Relaxed crystal structures

BaB2O3(OH)2 (P2/c), relaxed in r2SCAN:
{"group": "P2/c", "cell": {"a": 6.975, "b": 7.158, "c": 11.879, "beta": 91.04}, "sites": [["Ba", "2e", 0, 0.1262, 0.25], ["Ba", "4g", 0.318, 0.2753, 0.5529], ["H", "4g", 0.118, 0.3823, 0.0914], ["H", "4g", 0.3616, 0.0546, 0.8802], ["H", "4g", 0.3541, 0.1144, 0.1058], ["B", "2e", 0, 0.6389, 0.25], ["B", "2f", 0.5, 0.1892, 0.25], ["B", "4g", 0.1759, 0.2626, 0.9338], ["B", "4g", 0.3367, 0.4982, 0.3019], ["O", "2f", 0.5, 0.5929, 0.25], ["O", "4g", 0.0352, 0.2337, 0.8456], ["O", "4g", 0.074, 0.2805, 0.0432], ["O", "4g", 0.1661, 0.4821, 0.7273], ["O", "4g", 0.2924, 0.0839, 0.9479], ["O", "4g", 0.3014, 0.42, 0.9151], ["O", "4g", 0.3828, 0.0565, 0.1781], ["O", "4g", 0.3784, 0.2986, 0.3222]]}

BaBe4O5 (C2/m), relaxed in r2SCAN:
{"group": "C2/m", "cell": {"a": 4.762, "b": 8.57, "c": 4.88, "beta": 110.64}, "sites": [["Ba", "2a", 0, 0, 0], ["Be", "8j", 0.1195, 0.3403, 0.3311], ["O", "4g", 0, 0.3407, 0], ["O", "2d", 0, 0.5, 0.5], ["O", "4h", 0, 0.1969, 0.5]]}

Ba2Be4Al2O9 (P-62c), relaxed in r2SCAN:
{"group": "P-62c", "cell": {"a": 4.849, "c": 18.289}, "sites": [["Ba", "2a", 0, 0, 0], ["Ba", "2d", "2/3", "1/3", 0.25], ["Al", "4f", "1/3", "2/3", 0.094], ["Be", "4f", "1/3", "2/3", 0.9121], ["Be", "4e", 0, 0, 0.1628], ["O", "2b", 0, 0, 0.25], ["O", "4f", "1/3", "2/3", 0.9983], ["O", "12i", 0.334, 0.0164, 0.1251]]}

BaBe3O4 (R3), relaxed in r2SCAN:
{"group": "R3", "cell": {"a": 4.628, "c": 14.151}, "sites": [["Ba", "3a", 0, 0, 0.825], ["Be", "3a", 0, 0, 0.0128], ["Be", "3a", 0, 0, 0.3703], ["Be", "3a", 0, 0, 0.6167], ["O", "3a", 0, 0, 0.4993], ["O", "9b", 0.3319, 0.0032, 0.0007]]}
